Relaxed point defects in GeSn3O8 (P2)

Each is one defect in a periodic cell, named by the atoms that it adds and removes. Nearby atoms may have rearranged, and its site needn't be the most stable one. Unless it was free, the lattice is the bulk crystal's, which may come from another functional.

One interstitial Ge atom (Ge9O64Sn24, charge +2), loosely relaxed in r2SCAN:
97
Lattice="9.2684 -5.6379 -0.0762 -9.2684 -5.6379 0.0762 0.138 -5.6379 -10.2433" pbc="T T T"
Ge 4.763 -10.38 -10.265
Ge 0.082 -15.974 -10.201
Sn 2.448 -13.172 -10.243
Ge -4.596 -10.384 -10.156
Ge 0.106 -10.458 -10.087
O 5.765 -11.844 -9.482
O 5.912 -9.144 -9.469
O 1.254 -14.756 -9.399
O -3.509 -11.829 -9.393
O 1.162 -11.843 -9.365
O 1.308 -9.185 -9.425
O -3.375 -9.148 -9.416
O 1.124 -6.197 -9.438
O 3.705 -10.673 -8.715
O 8.321 -10.67 -8.73
O -5.605 -10.673 -8.609
O -0.974 -10.715 -8.606
O 3.444 -7.88 -8.577
O -1.186 -13.519 -8.512
O 3.434 -13.503 -8.53
O -1.229 -7.869 -8.511
Sn -4.553 -12.217 -7.67
Sn 4.719 -12.189 -7.738
Sn -2.266 -9.453 -7.678
Sn 2.418 -9.475 -7.71
Sn 7.032 -9.469 -7.731
Sn 0.088 -6.604 -7.728
Sn 0.064 -12.227 -7.632
Sn -6.872 -9.455 -7.615
O 1.359 -7.891 -6.88
O 5.983 -7.883 -6.894
O 1.31 -13.551 -6.804
O -3.34 -7.891 -6.817
O -3.539 -10.671 -6.696
O 1.097 -10.663 -6.728
O 5.734 -10.679 -6.741
O 1.119 -5.065 -6.747
O 3.626 -11.843 -6.019
O 3.523 -9.164 -6
O 8.154 -9.173 -5.979
O -1.121 -9.11 -5.974
O -1 -6.239 -6.041
O 3.672 -6.206 -6.027
O -0.993 -11.808 -5.947
O -5.8 -9.162 -5.861
Ge 4.635 -10.428 -5.195
Ge 0.052 -10.316 -5.178
Sn 2.407 -7.56 -5.184
Sn 6.996 -7.522 -5.2
Ge 0.072 -4.883 -5.234
Ge -4.562 -10.397 -5.136
Sn -6.927 -7.516 -5.062
Sn -2.31 -7.527 -5.131
O 5.693 -9.088 -4.366
O 1.14 -11.741 -4.302
O -3.474 -9.127 -4.287
O 1.211 -9.101 -4.315
O 1.151 -6.245 -4.327
O 5.747 -6.177 -4.317
O -3.573 -6.17 -4.231
O 1.092 -3.536 -4.175
O -0.929 -5.173 -3.701
O 3.636 -5.057 -3.652
O 3.617 -10.655 -3.575
O -0.99 -10.506 -3.581
O 8.121 -7.563 -3.519
O -5.913 -7.864 -3.361
O -1.316 -7.859 -3.416
O 3.409 -7.858 -3.443
Sn 0.082 -11.882 -2.579
Sn -2.351 -9.423 -2.555
Sn 2.362 -9.406 -2.595
Sn 0.029 -6.657 -2.625
Sn 4.629 -6.51 -2.615
Sn 2.523 -3.859 -2.577
Ge -2.963 -3.795 -2.581
Sn -4.666 -6.559 -2.513
Sn -0.466 -3.575 -2.545
O 5.835 -7.863 -1.763
O 1.145 -2.247 -1.819
O -3.375 -7.838 -1.684
O 1.317 -7.832 -1.722
O 0.955 -4.901 -1.699
O 5.631 -4.991 -1.636
O 1.082 -10.544 -1.514
O -3.76 -5.004 -1.513
O -1.01 -6.175 -0.857
O 3.504 -6.117 -0.92
O 8.197 -6.145 -0.948
O -1.183 -9.108 -0.833
O 3.446 -9.112 -0.836
O -5.786 -6.21 -0.818
O 3.464 -3.463 -0.844
O -1.032 -3.452 -0.596
Sn -2.331 -7.521 0.02
Sn -2.336 -1.89 0.009
Sn 2.242 -1.916 -0.021

One interstitial Ge atom (Ge9O64Sn24, charge +3, atomic moments summing to 0.9 μB), loosely relaxed in r2SCAN:
97
Lattice="9.2684 -5.6379 -0.0762 -9.2684 -5.6379 0.0762 0.138 -5.6379 -10.2433" pbc="T T T"
Ge 4.773 -10.389 -10.258
Sn 2.391 -7.522 -10.256
Ge 0.083 -15.968 -10.19
Sn -2.199 -13.167 -10.213
Sn 2.455 -13.175 -10.248
Ge -4.584 -10.385 -10.156
Ge 0.104 -10.465 -10.102
O 5.763 -11.861 -9.491
O 1.281 -9.167 -9.45
O 5.915 -9.151 -9.463
O 1.256 -14.753 -9.399
O -3.51 -11.83 -9.389
O 1.173 -11.837 -9.369
O -3.365 -9.15 -9.429
O 1.121 -6.186 -9.426
O 3.699 -10.673 -8.718
O 8.31 -10.67 -8.724
O -5.602 -10.675 -8.611
O -0.97 -10.714 -8.621
O 3.437 -7.879 -8.572
O -1.191 -13.521 -8.501
O 3.432 -13.512 -8.532
O -1.201 -7.889 -8.547
Sn -4.555 -12.219 -7.664
Sn 4.711 -12.195 -7.744
Sn -2.264 -9.457 -7.69
Sn 2.407 -9.472 -7.718
Sn 7.022 -9.469 -7.722
Sn 0.071 -6.595 -7.717
Sn 0.076 -12.228 -7.645
Sn -6.879 -9.464 -7.611
O 1.344 -7.888 -6.876
O 5.978 -7.885 -6.88
O 1.305 -13.556 -6.796
O -3.331 -7.891 -6.838
O -3.531 -10.678 -6.697
O 1.097 -10.663 -6.732
O 5.721 -10.682 -6.744
O 1.1 -5.062 -6.726
O 3.621 -11.849 -6.017
O 3.512 -9.162 -5.995
O 8.148 -9.16 -5.966
O -1.124 -9.109 -5.982
O -1.028 -6.221 -6.017
O 3.66 -6.205 -6.026
O -0.982 -11.811 -5.948
O -5.8 -9.164 -5.861
Ge 4.619 -10.433 -5.209
Ge 0.052 -10.312 -5.189
Sn 2.38 -7.544 -5.178
Sn 7.007 -7.508 -5.197
Ge 0.032 -4.868 -5.222
Ge -4.562 -10.397 -5.149
Sn -6.925 -7.522 -5.06
Sn -2.328 -7.541 -5.138
O 5.729 -9.099 -4.371
O 1.119 -11.758 -4.294
O -3.481 -9.13 -4.284
O 1.2 -9.102 -4.31
O 1.071 -6.23 -4.309
O 5.75 -6.18 -4.321
O -3.573 -6.167 -4.239
O 1.117 -3.546 -4.166
O 3.634 -5.088 -3.671
O 3.643 -10.636 -3.562
O -1.015 -10.513 -3.599
O -1.016 -5.063 -3.599
O 3.404 -7.857 -3.456
O -5.9 -7.865 -3.361
O -1.328 -7.846 -3.42
O 8.055 -7.615 -3.443
Sn 0.048 -11.86 -2.576
Sn -2.356 -9.42 -2.552
Sn 2.361 -9.403 -2.594
Sn -0.001 -6.65 -2.594
Sn 4.642 -6.529 -2.622
Ge -2.99 -3.806 -2.608
Sn -4.65 -6.559 -2.519
Sn 2.612 -3.872 -2.549
Sn -0.289 -3.518 -2.548
O 5.862 -7.893 -1.796
O 1.187 -2.207 -1.82
O -3.376 -7.844 -1.679
O 1.322 -7.824 -1.729
O 1.003 -4.904 -1.688
O 5.627 -4.998 -1.644
O 1.077 -10.542 -1.513
O -3.678 -5.027 -1.52
O 3.47 -9.114 -0.851
O 8.197 -6.151 -0.938
O 3.513 -6.117 -0.933
O -1.184 -9.112 -0.833
O -5.761 -6.19 -0.823
O -0.999 -6.197 -0.839
O 3.487 -3.446 -0.813
O -1.114 -3.521 -0.724
Sn -2.337 -1.9 -0.01

One interstitial Sn atom (Ge8O64Sn25, charge +4), loosely relaxed in r2SCAN:
97
Lattice="9.2684 -5.6379 -0.0762 -9.2684 -5.6379 0.0762 0.138 -5.6379 -10.2433" pbc="T T T"
Sn 2.474 -13.133 -10.254
Sn 2.473 -7.455 -10.253
Ge 0.143 -15.931 -10.196
Sn -2.13 -13.116 -10.187
Ge 4.789 -10.261 -10.248
O 1.238 -11.721 -9.452
O 5.841 -11.741 -9.472
O 1.286 -14.683 -9.402
O -3.392 -11.706 -9.398
O -3.372 -9.041 -9.394
O 1.31 -9.044 -9.43
O 5.945 -9.039 -9.441
O 1.195 -6.106 -9.403
O 3.781 -10.58 -8.672
O 8.391 -10.577 -8.687
O -0.887 -10.545 -8.685
O -5.548 -10.569 -8.645
O 3.366 -13.415 -8.46
O -1.205 -7.81 -8.525
O 3.488 -7.785 -8.535
O -1.137 -13.43 -8.45
Sn 4.803 -12.176 -7.797
Sn -4.494 -12.068 -7.76
Sn 0.17 -12.039 -7.796
Sn -2.243 -9.417 -7.686
Sn 2.465 -9.405 -7.736
Sn 7.036 -9.413 -7.739
Sn 0.104 -6.545 -7.738
Sn -6.894 -9.447 -7.63
O 1.364 -7.885 -6.875
O 6.031 -7.781 -6.918
O -3.295 -7.87 -6.79
O 1.226 -13.48 -6.694
O 5.798 -10.684 -6.731
O 1.208 -10.609 -6.688
O 1.219 -5.121 -6.665
O -3.545 -10.617 -6.643
O 3.662 -11.819 -6.095
O -0.937 -11.741 -6.051
O 8.2 -9.375 -6.016
O -1.084 -9.12 -5.968
O -5.741 -9.191 -5.892
O 3.685 -9.119 -5.908
O 3.774 -6.376 -5.927
O -0.888 -6.318 -5.948
Ge 4.71 -10.611 -5.151
Ge 0.056 -10.304 -5.165
Sn -0.369 -13.399 -5.117
Sn 5.178 -7.756 -5.148
Sn -6.659 -7.551 -5.064
Sn -2.231 -7.577 -5.095
Sn 2.201 -7.542 -5.124
Ge 0.095 -4.967 -5.113
Ge -4.517 -10.311 -5.027
O 1.124 -3.484 -4.356
O 1.037 -12.022 -4.335
O 5.874 -9.378 -4.326
O 1.283 -9.189 -4.299
O -3.375 -9.124 -4.223
O -3.575 -6.321 -4.239
O 1.143 -6.179 -4.17
O 5.751 -6.105 -4.213
O 3.588 -10.761 -3.6
O 3.582 -7.844 -3.571
O 3.601 -4.974 -3.576
O -0.909 -10.618 -3.548
O -0.994 -5.048 -3.533
O -1.166 -7.873 -3.401
O 8.046 -7.782 -3.423
O -5.821 -7.888 -3.312
Sn 2.434 -9.444 -2.56
Sn -2.217 -9.419 -2.505
Sn 0.004 -6.538 -2.47
Sn 4.642 -6.403 -2.471
Sn -2.226 -3.776 -2.524
Sn 2.343 -3.771 -2.53
Sn 0.036 -12.071 -2.427
Sn -4.565 -6.549 -2.448
O 1.442 -7.777 -1.805
O 5.946 -7.795 -1.815
O -3.253 -7.812 -1.666
O 1.323 -2.15 -1.729
O -3.584 -4.94 -1.579
O 1.027 -4.944 -1.593
O 5.696 -4.907 -1.579
O 1.09 -10.57 -1.544
O 3.523 -9.045 -0.864
O 8.203 -6.067 -0.866
O -1.088 -9.041 -0.796
O -5.655 -6.108 -0.784
O -1.03 -6.105 -0.793
O 3.574 -6.083 -0.814
O -1.135 -3.401 -0.823
O 3.498 -3.407 -0.835
Ge -4.604 -4.657 0.006
Ge 0.021 -4.623 -0.016
Sn -2.329 -1.84 -0.004

One interstitial Sn atom (Ge8O64Sn25, charge +2), loosely relaxed in r2SCAN:
97
Lattice="9.2684 -5.6379 -0.0762 -9.2684 -5.6379 0.0762 0.138 -5.6379 -10.2433" pbc="T T T"
Ge 0.144 -15.985 -10.241
Sn 2.395 -13.185 -10.217
Sn -2.163 -13.082 -10.151
Ge -4.548 -10.365 -10.183
Ge 0.147 -10.376 -10.226
Ge 4.769 -10.338 -10.233
Sn 2.51 -7.539 -10.193
Sn -2.192 -7.648 -10.102
O 5.828 -11.82 -9.479
O 5.957 -9.124 -9.499
O 1.142 -6.199 -9.461
O 1.282 -14.773 -9.427
O 1.16 -11.817 -9.384
O 1.303 -9.145 -9.417
O -3.492 -11.793 -9.34
O -3.378 -9.152 -9.344
O 8.338 -10.695 -8.801
O -0.95 -10.691 -8.672
O 3.747 -10.646 -8.683
O 3.471 -13.507 -8.551
O -5.584 -10.667 -8.613
O -1.143 -13.523 -8.487
O -1.132 -7.914 -8.452
O 3.497 -7.882 -8.506
Sn 7.053 -9.507 -7.791
Sn 0.1 -12.187 -7.666
Sn 4.743 -12.187 -7.744
Sn 2.423 -9.485 -7.705
Sn 0.12 -6.534 -7.713
Sn -4.545 -12.172 -7.62
Sn -2.211 -9.507 -7.618
Sn -6.845 -9.446 -7.628
O 5.975 -7.915 -6.957
O 1.372 -13.506 -6.859
O 1.348 -7.883 -6.902
O -3.283 -7.885 -6.847
O 5.794 -10.692 -6.735
O 1.097 -10.646 -6.726
O 1.159 -5.028 -6.72
O -3.494 -10.695 -6.609
O 8.221 -9.15 -6.066
O 3.683 -11.815 -6.026
O 3.541 -9.144 -5.991
O -0.933 -6.154 -5.993
O -0.984 -11.82 -5.93
O -5.705 -9.133 -5.905
O -1.114 -9.123 -5.91
O 3.701 -6.198 -5.949
Sn 7.033 -7.647 -5.308
Ge 4.697 -10.375 -5.183
Ge 0.075 -10.335 -5.177
Sn 2.334 -7.538 -5.216
Sn -2.263 -7.444 -5.184
Ge 0.122 -4.726 -5.151
Ge -4.568 -10.347 -5.091
Sn -6.819 -7.547 -5.116
O 1.187 -11.768 -4.388
O -3.41 -9.097 -4.275
O 1.181 -9.112 -4.315
O 5.898 -9.137 -4.348
O 1.161 -6.141 -4.29
O 1.216 -3.43 -4.294
O 5.75 -6.269 -4.237
O -3.526 -6.153 -4.222
O 3.629 -10.629 -3.601
O 3.399 -7.963 -3.562
O -0.925 -4.95 -3.565
O 3.624 -4.978 -3.602
O -1.199 -7.711 -3.474
O -0.949 -10.582 -3.447
O 8.069 -7.731 -3.438
O -5.925 -7.792 -3.316
Sn 0.46 -12.208 -2.62
Sn 2.342 -9.427 -2.6
Sn 0.082 -6.466 -2.571
Sn 6.985 -6.189 -2.621
Sn 2.365 -3.79 -2.566
Sn -2.28 -9.097 -2.545
Sn 4.245 -6.57 -2.545
Sn -4.644 -6.467 -2.517
Sn -2.282 -3.901 -2.544
O 1.362 -7.793 -1.775
O 5.904 -7.734 -1.806
O 5.653 -4.944 -1.72
O 1.081 -10.615 -1.564
O -3.364 -7.713 -1.617
O 1.077 -4.99 -1.564
O 1.308 -2.325 -1.605
O -3.637 -4.952 -1.524
O 8.222 -6.27 -1.006
O 3.488 -9.068 -0.872
O -1.038 -6.152 -0.868
O 3.525 -3.476 -0.85
O -1.152 -9.097 -0.813
O -5.724 -6.141 -0.8
O 3.519 -6.133 -0.777
O -1.191 -3.499 -0.818

One interstitial Sn atom (Ge8O64Sn25, charge +3, atomic moments summing to 0.9 μB), loosely relaxed in r2SCAN:
97
Lattice="9.2684 -5.6379 -0.0762 -9.2684 -5.6379 0.0762 0.138 -5.6379 -10.2433" pbc="T T T"
Ge 0.148 -15.973 -10.236
Sn 2.402 -13.178 -10.219
Sn -2.166 -13.076 -10.153
Ge -4.551 -10.368 -10.18
Ge 0.15 -10.375 -10.226
Ge 4.769 -10.34 -10.23
Sn 2.514 -7.541 -10.191
Sn -2.201 -7.656 -10.104
O 5.828 -11.82 -9.484
O 5.957 -9.127 -9.504
O 1.139 -6.195 -9.469
O 1.282 -14.764 -9.428
O 1.163 -11.814 -9.386
O 1.304 -9.143 -9.419
O -3.494 -11.791 -9.337
O -3.38 -9.155 -9.342
O 8.338 -10.692 -8.806
O -0.947 -10.686 -8.67
O 3.745 -10.65 -8.687
O 3.473 -13.503 -8.552
O -5.585 -10.666 -8.608
O -1.147 -13.521 -8.492
O -1.136 -7.911 -8.46
O 3.497 -7.884 -8.506
Sn 7.052 -9.504 -7.792
Sn 0.099 -12.188 -7.668
Sn 4.744 -12.187 -7.74
Sn 2.422 -9.486 -7.704
Sn 0.12 -6.535 -7.717
Sn -4.544 -12.173 -7.616
Sn -2.209 -9.504 -7.617
Sn -6.846 -9.441 -7.628
O 5.979 -7.911 -6.951
O 1.371 -13.503 -6.857
O 1.347 -7.884 -6.904
O -3.278 -7.883 -6.842
O 1.099 -10.65 -6.722
O 5.791 -10.686 -6.738
O 1.16 -5.028 -6.725
O -3.494 -10.691 -6.604
O 8.223 -9.154 -6.067
O 3.682 -11.814 -6.022
O 3.54 -9.143 -5.989
O -0.93 -6.153 -5.996
O -0.985 -11.819 -5.925
O -5.707 -9.125 -5.905
O -1.114 -9.125 -5.905
O 3.705 -6.195 -5.941
Sn 7.044 -7.655 -5.307
Ge 4.694 -10.375 -5.182
Ge 0.074 -10.338 -5.179
Sn 2.33 -7.54 -5.219
Sn -2.259 -7.438 -5.18
Ge 0.126 -4.729 -5.153
Ge -4.572 -10.335 -5.096
Sn -6.828 -7.539 -5.114
O 1.17 -11.765 -4.372
O -3.41 -9.099 -4.27
O 1.171 -9.119 -4.308
O 5.901 -9.136 -4.343
O 1.163 -6.142 -4.29
O 1.221 -3.435 -4.298
O 5.752 -6.282 -4.227
O -3.527 -6.147 -4.222
O 3.626 -10.627 -3.6
O 3.392 -7.963 -3.564
O -0.925 -4.952 -3.566
O 3.632 -4.976 -3.6
O -1.197 -7.706 -3.475
O -0.981 -10.584 -3.426
O 8.08 -7.74 -3.441
O -5.926 -7.793 -3.32
Sn 0.457 -12.214 -2.606
Sn 2.343 -9.426 -2.597
Sn 4.248 -6.577 -2.56
Sn 0.085 -6.466 -2.571
Sn 6.985 -6.228 -2.622
Sn 2.363 -3.788 -2.57
Sn -2.281 -9.072 -2.545
Sn -4.647 -6.467 -2.519
Sn -2.282 -3.911 -2.545
O 1.364 -7.793 -1.771
O 5.892 -7.742 -1.801
O 5.686 -4.945 -1.741
O 1.073 -10.613 -1.566
O -3.366 -7.707 -1.615
O 1.08 -4.989 -1.566
O 1.314 -2.325 -1.604
O -3.637 -4.953 -1.523
O 8.221 -6.281 -1.016
O 3.484 -9.073 -0.868
O -1.035 -6.148 -0.867
O 3.535 -3.482 -0.858
O -1.153 -9.098 -0.82
O -5.725 -6.142 -0.8
O 3.536 -6.13 -0.794
O -1.195 -3.498 -0.823

O in place of one Ge atom (Ge7O65Sn24, charge +2, atomic moments summing to 1.6 μB), loosely relaxed in r2SCAN:
96
Lattice="9.2684 -5.6379 -0.0762 -9.2684 -5.6379 0.0762 0.138 -5.6379 -10.2433" pbc="T T T"
Sn -2.159 -7.593 -10.213
Sn -2.227 -13.014 -10.15
O 1.029 -14.594 -9.525
O 5.959 -9.074 -9.486
O 1.065 -6.323 -9.474
O -3.573 -11.772 -9.351
O 1.167 -11.822 -9.393
O 5.892 -11.794 -9.402
O 1.303 -9.191 -9.428
O -3.389 -9.128 -9.367
O 8.004 -10.828 -8.662
O -5.687 -10.656 -8.66
O -0.972 -10.709 -8.677
O 3.746 -10.655 -8.723
O 3.404 -13.496 -8.595
O 3.476 -7.882 -8.569
O -1.181 -13.506 -8.491
O -1.163 -7.944 -8.503
Sn 0.091 -12.166 -7.658
Sn 4.726 -12.186 -7.717
Sn 2.424 -9.467 -7.695
Sn 6.965 -9.396 -7.681
Sn 0.069 -6.581 -7.72
Sn -4.615 -12.157 -7.626
Sn -2.223 -9.474 -7.64
Sn -6.817 -9.432 -7.554
O 1.364 -13.499 -6.864
O 1.379 -7.848 -6.878
O 5.973 -7.795 -6.87
O -3.267 -7.853 -6.822
O 1.025 -4.962 -6.832
O -3.574 -10.629 -6.687
O 1.111 -10.645 -6.701
O 5.721 -10.645 -6.721
O 3.646 -11.818 -6.013
O 3.55 -9.116 -5.976
O 8.163 -9.113 -6.007
O -0.943 -6.195 -5.956
O 3.616 -6.129 -5.992
O -0.987 -11.79 -5.94
O -5.712 -9.099 -5.879
O -1.099 -9.147 -5.901
Ge 4.702 -10.372 -5.16
Sn 2.373 -7.52 -5.164
Sn 7.033 -7.52 -5.157
Ge -4.566 -10.359 -5.084
Ge 0.086 -10.373 -5.1
Sn -2.24 -7.505 -5.119
Ge 0.051 -4.736 -5.145
Sn -6.893 -7.505 -5.05
O 1.08 -11.832 -4.289
O -3.42 -9.1 -4.29
O 1.241 -9.113 -4.314
O 5.855 -9.117 -4.345
O 1.124 -6.152 -4.305
O 5.788 -6.13 -4.33
O 1.235 -3.509 -4.345
O -3.509 -6.18 -4.232
O 3.683 -10.646 -3.6
O 3.71 -4.991 -3.557
O 3.432 -7.795 -3.45
O -0.974 -5.007 -3.545
O -0.89 -10.601 -3.414
O -1.228 -7.86 -3.382
O 8.027 -7.848 -3.443
O -5.864 -7.853 -3.348
Sn -2.314 -9.431 -2.613
Sn 2.44 -9.396 -2.641
Sn 0.046 -6.528 -2.587
Sn 4.752 -6.519 -2.619
Sn -2.288 -3.829 -2.551
Sn 2.359 -3.835 -2.605
Sn 0.066 -12.218 -2.526
Sn -4.589 -6.549 -2.528
O 1.319 -7.867 -1.755
O 5.929 -7.883 -1.753
O 1.399 -10.828 -1.658
O 1.299 -2.304 -1.742
O -3.267 -7.857 -1.65
O 1.108 -5.07 -1.567
O 5.823 -5.017 -1.586
O -3.61 -5.017 -1.522
O -1.03 -6.183 -0.853
O 3.712 -6.134 -0.893
O 3.526 -3.489 -0.878
O 3.445 -9.074 -0.835
O 8.34 -6.323 -0.847
O -5.753 -6.157 -0.842
O -1.166 -3.552 -0.817
O -0.896 -8.953 -0.729
Sn 2.365 -7.375 -0.096
O 0 -9.712 -0.005
Ge -0.001 -4.76 -0.001
Ge -4.692 -4.686 0.036
Ge 4.691 -4.685 -0.038
Sn 2.295 -1.954 -0.032

O in place of one Ge atom (Ge7O65Sn24, charge -2), loosely relaxed in r2SCAN:
96
Lattice="9.2684 -5.6379 -0.0762 -9.2684 -5.6379 0.0762 0.138 -5.6379 -10.2433" pbc="T T T"
Ge 4.754 -10.336 -10.278
Sn 2.407 -7.418 -10.256
Sn -2.21 -13.094 -10.159
O 1.085 -14.49 -9.459
O 5.667 -11.874 -9.507
O 5.935 -9.119 -9.481
O 1.188 -11.783 -9.418
O -3.351 -9.095 -9.405
O 1.298 -9.119 -9.438
O -3.418 -11.741 -9.285
O 1.322 -6.143 -9.237
O -0.915 -10.658 -8.67
O 3.695 -10.642 -8.701
O 3.395 -13.5 -8.569
O 7.984 -10.906 -8.551
O -5.537 -10.606 -8.616
O -1.133 -7.925 -8.553
O 3.519 -7.87 -8.572
O -1.204 -13.481 -8.459
Sn 0.118 -12.175 -7.706
Sn 4.709 -12.185 -7.726
Sn -6.9 -9.488 -7.656
Sn 7.033 -9.466 -7.704
Sn -2.225 -9.447 -7.702
Sn 2.41 -9.404 -7.719
Sn 0.071 -6.5 -7.742
Sn -4.551 -12.17 -7.626
O 1.35 -13.524 -6.871
O 5.981 -7.862 -6.867
O 1.352 -7.843 -6.851
O -3.262 -7.849 -6.83
O 5.696 -10.653 -6.721
O -3.524 -10.635 -6.663
O 1.126 -10.647 -6.737
O 1.086 -4.99 -6.694
O 3.646 -11.858 -5.999
O -0.994 -11.81 -6.005
O -1.102 -9.159 -5.954
O 3.532 -9.138 -5.975
O 8.179 -9.146 -5.974
O 3.651 -6.176 -5.99
O -5.733 -9.141 -5.917
O -0.915 -6.243 -5.883
Ge 0.077 -10.401 -5.151
Ge 4.702 -10.384 -5.161
Sn 7.044 -7.535 -5.179
Ge -4.564 -10.364 -5.082
Sn -6.899 -7.564 -5.065
Sn -2.232 -7.566 -5.101
Sn 2.36 -7.534 -5.144
Ge 0.058 -4.764 -5.094
O 1.049 -11.883 -4.367
O 1.227 -9.148 -4.347
O 5.872 -9.139 -4.348
O 5.755 -6.177 -4.329
O 1.238 -3.523 -4.293
O -3.396 -9.145 -4.245
O -3.508 -6.222 -4.244
O 1.127 -6.174 -4.24
O 3.711 -10.653 -3.6
O -0.944 -10.628 -3.552
O 3.658 -5.001 -3.582
O 3.422 -7.863 -3.454
O 8.052 -7.845 -3.473
O -0.991 -5.01 -3.507
O -1.212 -7.888 -3.374
O -5.871 -7.85 -3.336
Sn 2.37 -9.47 -2.616
Sn 4.684 -6.534 -2.618
Sn 0.068 -12.144 -2.508
Sn -2.223 -9.493 -2.502
Sn -4.57 -6.549 -2.517
Sn 0.016 -6.539 -2.537
Sn -2.275 -3.769 -2.527
Sn 2.36 -3.814 -2.544
O 1.44 -10.931 -1.782
O 1.338 -7.847 -1.784
O -3.255 -7.863 -1.675
O 5.881 -7.875 -1.749
O 1.264 -2.297 -1.693
O 1.052 -5.025 -1.574
O 5.664 -4.964 -1.629
O -3.558 -5.005 -1.542
O 8.066 -6.139 -1.106
O 3.555 -6.108 -0.954
O 3.463 -9.124 -0.837
O -0.959 -8.857 -0.782
O -1.053 -6.145 -0.823
O -1.162 -3.48 -0.808
O 3.483 -3.458 -0.84
O -5.523 -6.243 -0.734
Sn 2.344 -7.458 -0.083
O 0.033 -9.687 -0.026
Ge -4.62 -4.7 0.035
Ge -0.001 -4.702 -0.001
Sn -2.271 -1.782 0.007

O in place of one Ge atom (Ge7O65Sn24, charge -4), loosely relaxed in r2SCAN:
96
Lattice="9.2684 -5.6379 -0.0762 -9.2684 -5.6379 0.0762 0.138 -5.6379 -10.2433" pbc="T T T"
Sn 2.487 -13.193 -10.228
Sn -2.126 -7.436 -10.214
O 5.551 -11.982 -9.586
O 1.33 -9.133 -9.456
O 5.904 -9.142 -9.482
O -3.404 -11.806 -9.379
O 1.205 -11.765 -9.434
O -3.284 -9.131 -9.411
O 1.35 -14.535 -9.306
O 1.372 -6.222 -9.251
O 7.491 -11.21 -8.715
O -0.878 -10.649 -8.668
O 3.711 -10.618 -8.685
O -5.462 -10.604 -8.612
O 8.728 -10.259 -8.623
O -1.045 -7.957 -8.551
O 3.549 -7.877 -8.565
O 3.533 -13.463 -8.482
O -1.282 -13.375 -8.476
Sn 0.125 -6.472 -7.765
Sn -4.499 -12.161 -7.669
Sn 0.148 -12.2 -7.741
Sn 4.756 -12.133 -7.712
Sn -6.865 -9.452 -7.667
Sn -2.175 -9.449 -7.697
Sn 2.415 -9.399 -7.719
Sn 7.052 -9.406 -7.743
O -3.205 -7.821 -6.857
O 1.351 -13.495 -6.807
O 5.979 -7.854 -6.844
O 1.364 -7.846 -6.846
O -3.479 -10.638 -6.67
O 1.142 -10.648 -6.739
O 5.734 -10.602 -6.725
O 1.21 -5.039 -6.62
O -0.963 -11.81 -6.018
O 3.674 -11.817 -5.988
O -1.075 -9.145 -5.956
O 3.545 -9.12 -5.977
O 8.186 -9.135 -5.993
O -0.923 -6.182 -5.98
O 3.703 -6.189 -6.005
O -5.704 -9.129 -5.905
Ge 4.715 -10.347 -5.163
Sn 2.378 -7.51 -5.153
Sn 7.062 -7.504 -5.174
Ge -4.553 -10.368 -5.092
Ge 0.087 -10.396 -5.147
Sn -6.882 -7.533 -5.064
Sn -2.22 -7.524 -5.133
Ge 0.091 -4.754 -5.116
O 1.234 -9.127 -4.351
O 1.078 -11.844 -4.333
O -3.392 -9.131 -4.288
O 5.887 -9.114 -4.348
O -3.512 -6.178 -4.279
O 5.752 -6.176 -4.314
O 1.243 -3.51 -4.299
O 1.113 -6.191 -4.244
O -0.975 -10.625 -3.587
O 3.688 -10.609 -3.609
O 3.647 -5.004 -3.596
O 3.429 -7.856 -3.467
O 8.086 -7.834 -3.485
O -0.983 -5.01 -3.542
O -5.871 -7.836 -3.356
O -1.223 -7.827 -3.447
Sn 2.351 -9.428 -2.589
Sn -4.604 -6.488 -2.551
Sn 4.664 -6.539 -2.589
Sn 2.357 -3.803 -2.564
Sn 0.058 -12.085 -2.484
Sn -2.254 -9.445 -2.518
Sn 0.019 -6.56 -2.524
Sn -2.241 -3.757 -2.534
O 5.912 -7.867 -1.768
O -3.411 -7.829 -1.753
O 1.364 -7.814 -1.757
O 1.331 -10.799 -1.716
O 1.3 -2.244 -1.728
O -3.549 -4.982 -1.576
O 1.031 -4.988 -1.612
O 5.62 -4.973 -1.647
O 8.08 -6.185 -1.072
O -1.184 -8.906 -0.962
O 3.484 -6.126 -0.95
O 3.541 -9.108 -0.863
O 3.471 -3.472 -0.851
O -5.579 -6.189 -0.778
O -1.052 -6.116 -0.843
O -1.137 -3.472 -0.815
Ge 4.595 -4.736 -0.053
Sn -2.314 -7.556 -0.046
Ge -4.588 -4.718 0.024
Ge 0.013 -4.709 -0.011
Sn 2.319 -1.826 -0.03
